Relaxed crystal structures

Rb2KInF6 (P21/c), relaxed in r2SCAN:
{"group": "P2_1/c", "cell": {"a": 6.383, "b": 6.48, "c": 11.085, "beta": 125.09}, "sites": [["Rb", "4e", 0.258, 0.0379, 0.7496], ["K", "2a", 0, 0, 0], ["In", "2d", 0.5, 0, 0.5], ["F", "4e", 0.2056, 0.0245, 0.2769], ["F", "4e", 0.2715, 0.6851, 0.0339], ["F", "4e", 0.3603, 0.2386, 0.0418]]}

Cs2NaInF6 (Fm-3m), relaxed in PBEsol:
{"group": "Fm-3m", "cell": {"a": 8.88}, "sites": [["Cs", "8c", 0.25, 0.25, 0.25], ["Na", "4b", 0.5, 0.5, 0.5], ["In", "4a", 0, 0, 0], ["F", "24e", 0.2358, 0, 0]]}

Cs2LiInF6 (P-3m1), relaxed in r2SCAN:
{"group": "P-3m1", "cell": {"a": 6.306, "c": 5.335}, "sites": [["Cs", "2d", "1/3", "2/3", 0.7013], ["Li", "1b", 0, 0, 0.5], ["In", "1a", 0, 0, 0], ["F", "6i", 0.1449, 0.8551, 0.2525]]}

Cs2LiInF6 (R-3m), relaxed in r2SCAN:
{"group": "R-3m", "cell": {"a": 6.22, "c": 30.268}, "sites": [["Cs", "6c", 0, 0, 0.1271], ["Cs", "6c", 0, 0, 0.2836], ["Li", "6c", 0, 0, 0.4019], ["In", "3a", 0, 0, 0], ["In", "3b", 0, 0, 0.5], ["F", "18h", 0.149, 0.851, 0.4567], ["F", "18h", 0.1712, 0.8288, 0.6279]]}

Cs2LuInF6 (Fm-3m), relaxed in r2SCAN:
{"group": "Fm-3m", "cell": {"a": 9.51}, "sites": [["Cs", "8c", 0.25, 0.25, 0.25], ["Lu", "4a", 0, 0, 0], ["In", "4b", 0.5, 0.5, 0.5], ["F", "24e", 0.2237, 0, 0]]}

CsZn2InF6 (Fm-3m), relaxed in r2SCAN:
{"group": "Fm-3m", "cell": {"a": 8.337}, "sites": [["Zn", "8c", 0.25, 0.25, 0.25], ["Cs", "4a", 0, 0, 0], ["In", "4b", 0.5, 0.5, 0.5], ["F", "24d", 0, 0.25, 0.25]]}

Cs2LiInF6 (P63mc), relaxed in r2SCAN:
{"group": "P6_3mc", "cell": {"a": 6.223, "c": 10.143}, "sites": [["Cs", "2a", 0, 0, 0], ["Cs", "2b", "1/3", "2/3", 0.2726], ["In", "2b", "1/3", "2/3", 0.6401], ["Li", "2b", "1/3", "2/3", 0.9227], ["F", "6c", 0.1871, 0.8129, 0.7742], ["F", "6c", 0.496, 0.504, 0.5266]]}
